Hexagonal Ti4InAs3 from first principles

This crystal was derived from Ti4InN3 (P63/mmc; itself a constructed crystal) by replacing N by As.

Method
The geometry is from r2SCAN (VASP, 520 eV cutoff) under symmetry constraints. Values from PBEsol (VASP) and the machine-learned potential MACE-MPA-0 follow a separate relaxation.

Computing times, on virtual CPUs of a shared Intel Xeon server
Method | k-points | One run
r2SCAN (VASP) | 11×11×1 | 4.2 min on 4 CPUs
PBEsol (VASP) | 11×11×1 | 3.5 min on 2 CPUs
MVS (VASP) | 11×11×1 | 13 min on 2 CPUs
SCAN (VASP) | 11×11×1 | 51 min on 2 CPUs
HSE06 (VASP) | 6×6×1 | 37 min on 16 CPUs
MACE-MPA-0 | n/a | under 1 s on 1 CPU
One run is the wall time to compute the 16-atom cell from scratch, at fixed geometry with those k-points, plus any analysis of its bands, orbitals and charges, which differs between methods.

The density of states is a broadened average over interpolated bands, and can be 20% or more from the value at the Fermi level itself.

Structure
The crystal is hexagonal (P63/mmc). Its primitive cell in extended XYZ format, in Å:
16
Lattice="3.5957 0 0 -1.7979 3.114 0 0 0 26.2486" pbc="T T T"
As 0 0 0
As 0 0 13.124
As 0 2.076 16.191
As 1.798 1.038 10.058
As 1.798 1.038 3.067
As 0 2.076 23.182
Ti 0 0 4.443
Ti 0 0 21.805
Ti 0 0 17.568
Ti 0 0 8.681
Ti 0 2.076 1.573
Ti 1.798 1.038 24.676
Ti 1.798 1.038 14.697
Ti 0 2.076 11.552
In 0 2.076 6.562
In 1.798 1.038 19.686

Properties
Property | Method and value
Formation energy (eV/atom) | r2SCAN gives −0.785, PBEsol gives −0.711, MACE-MPA-0 gives −0.653
Volume per atom (Å³) | r2SCAN gives 18.37, PBEsol gives 17.83, MACE-MPA-0 gives 18.06
Bulk modulus (GPa) | r2SCAN gives 108, PBEsol gives 111, MACE-MPA-0 gives 98
Density of states within 0.4 eV of E_F (states/eV per atom) | r2SCAN gives 0.65, PBEsol gives 0.62
Shear modulus (GPa) | r2SCAN gives 60, PBEsol gives 59, MACE-MPA-0 gives 52

It has no band gap in r2SCAN, and the states at the Fermi level are mainly Ti d.

Stability
At 0 K, MACE-MPA-0 finds it unstable, with imaginary vibration in a supercell of 64 atoms (down to 28i cm⁻¹).